Relaxed structures: Pm-3n V3Si(100) on Cmce Ba5Sb4(001)

4 cells of V3Si(100) on 1 of Ba5Sb4(001), with [001] along [010]; the film is strained by −3.0% and −4.7% in the plane and +2.9% along its normal. The learned potential PET-MAD placed the film on the substrate, for up to three pairs of terminations. DFT then relaxed up to 6 Å on each side of the interface, with the rest of the substrate held and the rest of the film rigid, and the same atoms of each slab alone.

The interface (25 Ba, 20 Sb, 20 Si and 60 V atoms), relaxed in r2SCAN+rVV10:
125
Lattice="9.0642 0 0 -4.5321 8.9062 0 0 0 48" pbc="T T F"
Ba 5.839 2.749 7.442
Ba 1.309 6.173 7.434
Sb 3.596 0.01 7.823
Ba 0.122 0.006 8.68
Sb -0.19 3.468 8.698
Sb 4.34 5.451 8.692
Sb 5.645 0.003 9.848
Ba 2.875 2.602 10.279
Ba -1.652 6.309 10.274
Ba 7.499 2.565 11.798
Ba 2.969 6.341 11.796
Sb 1.024 0 12.238
Ba 4.532 0 13.268
Sb 4.532 3.538 13.268
Sb 0 5.368 13.268
Sb 8.041 0 14.297
Ba 1.54 2.603 14.779
Ba -2.992 6.304 14.779
Ba 6.072 2.603 16.311
Ba 1.54 6.304 16.311
Sb 3.509 0 16.792
Ba 0 0 17.821
Sb 0 3.538 17.821
Sb 4.532 5.368 17.821
Sb 5.556 0 18.851
Ba 2.992 2.603 19.332
Ba -1.54 6.304 19.332
Ba 7.524 2.603 20.864
Ba 2.992 6.304 20.864
Sb 1.024 0 21.345
Ba 4.532 0 22.375
Sb 4.532 3.538 22.375
Sb 0 5.368 22.375
Sb 8.041 0 23.404
Ba 1.569 2.604 23.82
Ba -2.964 6.306 23.825
Ba 6.191 2.484 25.456
Ba 1.664 6.43 25.456
Sb -0.998 8.903 25.538
Ba 0.359 0.016 26.744
Sb 0.135 3.577 27.046
Sb 4.657 5.34 27.065
Ba 3.172 2.434 27.964
Ba -1.368 6.469 27.973
Sb 6.583 -0.001 28.551
V 0.127 4.144 29.8
V 4.618 4.742 29.816
V 4.36 0.002 30.011
V 4.408 8.904 30.018
V 6.687 1.137 31.124
Si 4.425 2.297 31.117
V 6.701 3.449 31.134
V 2.183 5.479 31.117
Si -0.101 6.622 31.123
V 2.175 1.055 31.162
Si -0.102 2.207 31.234
V 2.143 3.408 31.239
V -2.375 5.499 31.248
Si 4.43 6.699 31.238
V -2.367 7.845 31.19
V 2.144 7.793 31.155
V 4.441 0.01 32.258
V 8.937 0.002 32.277
V -0.11 4.434 32.296
V 4.426 4.484 32.308
Si 6.691 0.007 33.523
V 3.357 2.228 33.523
V 5.523 2.24 33.515
V 7.852 2.229 33.538
V -1.172 6.683 33.524
V 0.993 6.684 33.51
V 3.315 6.682 33.54
Si 2.162 0.006 33.553
V 0.995 2.24 33.553
Si 2.164 4.459 33.563
Si 6.696 4.458 33.572
V 5.528 6.684 33.552
V 4.433 0.005 34.73
V 8.948 0.007 34.738
V -0.093 4.458 34.727
V 4.438 4.459 34.73
V 2.164 1.094 35.947
V 6.696 1.094 35.947
Si -0.101 2.232 35.946
Si 4.431 2.232 35.946
V 2.164 3.37 35.946
V 6.696 3.37 35.946
V -2.368 5.547 35.947
V 2.164 5.547 35.947
Si -0.101 6.685 35.946
Si 4.431 6.685 35.946
V -2.369 7.823 35.946
V 2.164 7.823 35.946
V 4.432 0.004 37.157
V 8.964 0.004 37.157
V -0.1 4.458 37.157
V 4.432 4.458 37.157
Si 2.165 0.005 38.291
Si 6.697 0.005 38.291
V 1.014 2.232 38.319
V 3.317 2.231 38.316
V 5.546 2.232 38.319
V 7.849 2.231 38.316
Si 2.165 4.458 38.291
Si 6.697 4.458 38.291
V -1.215 6.684 38.316
V 1.014 6.685 38.319
V 3.317 6.684 38.316
V 5.546 6.685 38.319
V 4.433 0.005 39.581
V 8.965 0.005 39.581
V -0.099 4.458 39.581
V 4.433 4.458 39.581
V 2.166 0.994 40.623
V 6.698 0.994 40.623
Si -0.101 2.232 40.647
Si 4.431 2.232 40.647
V 2.165 3.466 40.618
V 6.697 3.466 40.618
V -2.366 5.447 40.623
V 2.166 5.447 40.623
Si -0.101 6.685 40.647
Si 4.431 6.685 40.647
V -2.367 7.919 40.618
V 2.165 7.919 40.618

The slab of Cmce Ba5Sb4(001) alone (25 Ba and 20 Sb atoms), relaxed in r2SCAN+rVV10:
45
Lattice="9.0642 0 0 -4.5321 8.9062 0 0 0 34.56" pbc="T T F"
Ba 5.839 2.749 6.904
Ba 1.309 6.173 6.897
Sb 3.596 0.01 7.286
Ba 0.122 0.006 8.142
Sb -0.19 3.468 8.16
Sb 4.34 5.451 8.155
Sb 5.645 0.003 9.31
Ba 2.875 2.602 9.742
Ba -1.652 6.309 9.736
Ba 7.499 2.565 11.26
Ba 2.969 6.341 11.258
Sb 1.024 0 11.701
Ba 4.532 0 12.73
Sb 4.532 3.538 12.73
Sb 0 5.368 12.73
Sb 8.041 0 13.76
Ba 1.54 2.603 14.241
Ba -2.992 6.304 14.241
Ba 6.072 2.603 15.773
Ba 1.54 6.304 15.773
Sb 3.509 0 16.254
Ba 0 0 17.284
Sb 0 3.538 17.284
Sb 4.532 5.368 17.284
Sb 5.556 0 18.313
Ba 2.992 2.603 18.795
Ba -1.54 6.304 18.795
Ba 7.524 2.603 20.326
Ba 2.992 6.304 20.326
Sb 1.024 0 20.808
Ba 4.532 0 21.837
Sb 4.532 3.538 21.837
Sb 0 5.368 21.837
Sb 8.041 0 22.867
Ba 1.551 2.561 23.312
Ba -2.98 6.343 23.314
Ba 6.195 2.612 24.839
Ba 1.664 6.287 24.836
Sb -1.153 8.903 25.252
Sb 0.199 3.45 26.433
Sb 4.732 5.45 26.434
Ba 4.422 8.902 26.468
Sb 0.938 8.902 27.208
Ba 3.242 2.732 27.657
Ba -1.291 6.167 27.66

The strained slab of Pm-3n V3Si(100) alone (20 Si and 60 V atoms), relaxed in r2SCAN+rVV10:
80
Lattice="9.0642 0 0 -4.5321 8.9062 0 0 0 24" pbc="T T F"
V 4.472 0.007 6.639
V 8.991 0.008 6.639
V -0.062 4.461 6.639
V 4.462 4.461 6.639
V 2.202 1.06 7.835
V 6.734 1.064 7.837
Si -0.065 2.234 7.808
Si 4.467 2.234 7.808
V 2.2 3.403 7.84
V 6.732 3.408 7.838
V -2.33 5.516 7.837
V 2.202 5.515 7.836
Si -0.065 6.687 7.808
Si 4.467 6.687 7.808
V -2.333 7.859 7.839
V 2.2 7.858 7.839
V 4.467 0.008 8.914
V 9 0.008 8.914
V -0.065 4.461 8.913
V 4.467 4.461 8.913
Si 2.201 0.007 10.208
Si 6.733 0.007 10.207
V 1.029 2.237 10.18
V 3.373 2.23 10.18
V 5.561 2.237 10.18
V 7.905 2.23 10.18
Si 2.201 4.46 10.207
Si 6.733 4.46 10.207
V -1.159 6.683 10.18
V 1.029 6.69 10.181
V 3.373 6.683 10.18
V 5.561 6.69 10.18
V 4.467 0.007 11.386
V 8.999 0.007 11.386
V -0.065 4.461 11.386
V 4.467 4.461 11.386
V 2.201 1.096 12.595
V 6.733 1.096 12.595
Si -0.064 2.234 12.595
Si 4.468 2.234 12.595
V 2.201 3.372 12.595
V 6.733 3.372 12.595
V -2.331 5.549 12.595
V 2.201 5.549 12.595
Si -0.064 6.687 12.595
Si 4.468 6.687 12.595
V -2.332 7.825 12.595
V 2.201 7.825 12.595
V 4.469 0.006 13.806
V 9.001 0.006 13.806
V -0.063 4.46 13.806
V 4.469 4.46 13.806
Si 2.202 0.007 14.94
Si 6.734 0.007 14.94
Si 2.202 4.46 14.94
Si 6.734 4.46 14.94
V 1.051 2.233 14.968
V 3.354 2.233 14.965
V 5.583 2.233 14.968
V 7.886 2.233 14.965
V -1.178 6.686 14.965
V 1.051 6.686 14.968
V 3.354 6.686 14.965
V 5.583 6.686 14.968
V 4.47 0.007 16.229
V 9.002 0.007 16.229
V -0.062 4.46 16.229
V 4.47 4.46 16.229
V 2.203 0.995 17.272
V 6.735 0.995 17.272
Si -0.064 2.234 17.295
Si 4.468 2.234 17.295
V 2.202 3.468 17.267
V 6.734 3.468 17.267
V -2.329 5.448 17.272
V 2.203 5.448 17.272
Si -0.064 6.687 17.295
Si 4.468 6.687 17.295
V -2.33 7.921 17.267
V 2.202 7.921 17.267

The interface (25 Ba, 20 Sb, 20 Si and 60 V atoms), relaxed in r2SCAN+rVV10:
125
Lattice="9.0642 0 0 -4.5321 8.9062 0 0 0 48" pbc="T T F"
Ba 5.839 2.749 7.261
Ba 1.309 6.173 7.253
Sb 3.596 0.01 7.642
Ba 0.122 0.006 8.498
Sb -0.19 3.468 8.517
Sb 4.34 5.451 8.511
Sb 5.645 0.003 9.667
Ba 2.875 2.602 10.098
Ba -1.652 6.309 10.092
Ba 7.499 2.565 11.617
Ba 2.969 6.341 11.615
Sb 1.024 0 12.057
Ba 4.532 0 13.087
Sb 4.532 3.538 13.087
Sb 0 5.368 13.087
Sb 8.041 0 14.116
Ba 1.54 2.603 14.598
Ba -2.992 6.304 14.598
Ba 6.072 2.603 16.129
Ba 1.54 6.304 16.129
Sb 3.509 0 16.61
Ba 0 0 17.64
Sb 0 3.538 17.64
Sb 4.532 5.368 17.64
Sb 5.556 0 18.67
Ba 2.992 2.603 19.151
Ba -1.54 6.304 19.151
Ba 7.524 2.603 20.683
Ba 2.992 6.304 20.683
Sb 1.024 0 21.164
Ba 4.532 0 22.193
Sb 4.532 3.538 22.193
Sb 0 5.368 22.193
Sb 8.041 0 23.223
Ba 1.548 2.559 23.654
Ba -2.983 6.347 23.651
Ba 6.287 2.579 25.242
Ba 1.753 6.328 25.234
Sb -1.227 8.904 25.182
Ba 0.193 0.004 26.983
Sb 0.22 3.69 27.35
Sb 4.752 5.215 27.371
Ba 3.325 2.228 27.688
Ba -1.208 6.677 27.686
Sb 1.489 8.904 27.678
V -0.184 4.4 30.123
V 6.653 4.426 30.09
V 2.123 4.469 30.099
V 4.347 4.499 30.135
Si 0.979 2.184 30.151
Si 5.51 6.715 30.154
V -0.17 8.902 30.227
V 2.164 8.901 30.218
V 8.899 0 30.335
Si 5.511 2.24 30.283
Si 0.982 6.657 30.282
V -2.364 8.9 30.314
V 3.241 2.243 31.203
V 7.781 2.223 31.221
V -1.29 6.651 31.201
V 3.25 6.68 31.225
V 0.998 1.142 32.546
V 0.962 3.302 32.52
Si -1.294 4.445 32.487
Si 3.237 4.451 32.494
V 5.515 5.593 32.519
V -3.554 7.754 32.55
V 5.51 1.145 32.568
V 5.495 3.335 32.559
V 0.981 5.564 32.558
V 0.964 7.751 32.567
Si -1.278 8.9 32.58
Si 3.24 8.902 32.577
V 3.248 2.238 33.722
V 7.767 2.234 33.727
V -1.284 6.655 33.719
V 3.234 6.663 33.73
V 4.337 0.003 34.918
V 8.872 0.004 34.928
Si 0.973 2.221 34.925
Si 5.507 2.224 34.941
V 2.15 4.435 34.9
V 6.684 4.442 34.904
V -0.203 4.455 34.898
V 4.334 4.459 34.9
Si 0.975 6.672 34.941
Si 5.506 6.676 34.927
V -2.385 8.892 34.926
V 2.141 8.893 34.913
V 3.241 2.221 36.132
V 7.773 2.221 36.132
V -1.291 6.675 36.132
V 3.241 6.675 36.132
V 0.972 1.126 37.331
V 5.504 1.126 37.331
V 0.973 3.316 37.334
V 5.506 3.316 37.334
Si -1.293 4.448 37.317
Si 3.239 4.448 37.317
V 0.972 5.579 37.331
V 5.504 5.579 37.331
V -3.559 7.769 37.334
V 0.973 7.769 37.334
Si -1.293 8.901 37.317
Si 3.239 8.901 37.317
V 3.24 2.221 38.606
V 7.772 2.221 38.606
V -1.292 6.674 38.606
V 3.24 6.674 38.606
Si 0.973 2.22 39.718
Si 5.505 2.22 39.718
V -0.231 4.447 39.694
V 2.18 4.446 39.695
V 4.301 4.447 39.694
V 6.712 4.446 39.695
Si 0.973 6.674 39.718
Si 5.505 6.674 39.718
V -2.352 8.899 39.695
V -0.231 8.9 39.694
V 2.18 8.899 39.695
V 4.301 8.9 39.694
V 3.236 2.221 40.85
V 7.768 2.221 40.85
V -1.296 6.674 40.85
V 3.236 6.674 40.85

The strained slab of Pm-3n V3Si(100) alone (20 Si and 60 V atoms), relaxed in r2SCAN+rVV10:
80
Lattice="9.0642 0 0 -4.5321 8.9062 0 0 0 24" pbc="T T F"
Si 0.164 2.233 6.631
Si 4.696 2.233 6.631
Si 0.164 6.686 6.631
Si 4.696 6.686 6.631
V 1.369 0.007 6.696
V 3.491 0.006 6.696
V 5.901 0.007 6.696
V 8.023 0.006 6.696
V -1.041 4.459 6.696
V 1.369 4.46 6.696
V 3.491 4.459 6.696
V 5.901 4.46 6.696
V 2.43 2.233 7.655
V 6.962 2.233 7.655
V -2.102 6.686 7.655
V 2.43 6.686 7.655
Si 2.43 0.006 9.024
Si 6.962 0.006 9.024
V 0.171 1.142 8.991
V 4.703 1.142 8.991
V 0.157 3.323 8.992
V 4.69 3.323 8.992
Si -2.102 4.459 9.024
Si 2.43 4.459 9.024
V 0.171 5.596 8.991
V 4.703 5.596 8.991
V 0.157 7.776 8.992
V 4.689 7.776 8.992
V 2.43 2.233 10.19
V 6.962 2.233 10.19
V -2.102 6.686 10.19
V 2.43 6.686 10.19
V 3.532 0.016 11.366
V 8.064 0.016 11.366
Si 0.164 2.233 11.374
Si 4.696 2.233 11.374
V -1 4.469 11.366
V 1.328 4.45 11.366
V 3.532 4.469 11.366
V 5.86 4.45 11.366
Si 0.164 6.686 11.374
Si 4.696 6.686 11.374
V -3.205 8.903 11.366
V 1.328 8.903 11.366
V 2.431 2.233 12.577
V 6.963 2.233 12.577
V -2.101 6.686 12.577
V 2.431 6.686 12.577
Si 2.429 0.006 13.762
Si 6.961 0.006 13.762
V 0.162 1.138 13.776
V 4.694 1.138 13.776
V 0.163 3.328 13.779
V 4.696 3.328 13.779
Si -2.103 4.46 13.762
Si 2.429 4.46 13.762
V 0.162 5.591 13.776
V 4.694 5.591 13.776
V 0.163 7.781 13.779
V 4.696 7.781 13.779
V 2.43 2.232 15.051
V 6.962 2.232 15.051
V -2.102 6.685 15.051
V 2.43 6.685 15.051
V 1.37 0.004 16.14
V 3.491 0.005 16.139
V 5.902 0.004 16.14
V 8.023 0.005 16.139
V -1.041 4.458 16.139
V 1.37 4.457 16.14
V 3.491 4.458 16.139
V 5.902 4.457 16.14
Si 0.162 2.232 16.163
Si 4.695 2.232 16.163
Si 0.162 6.685 16.163
Si 4.695 6.685 16.163
V 2.426 2.233 17.295
V 6.958 2.233 17.295
V -2.106 6.686 17.295
V 2.426 6.686 17.295
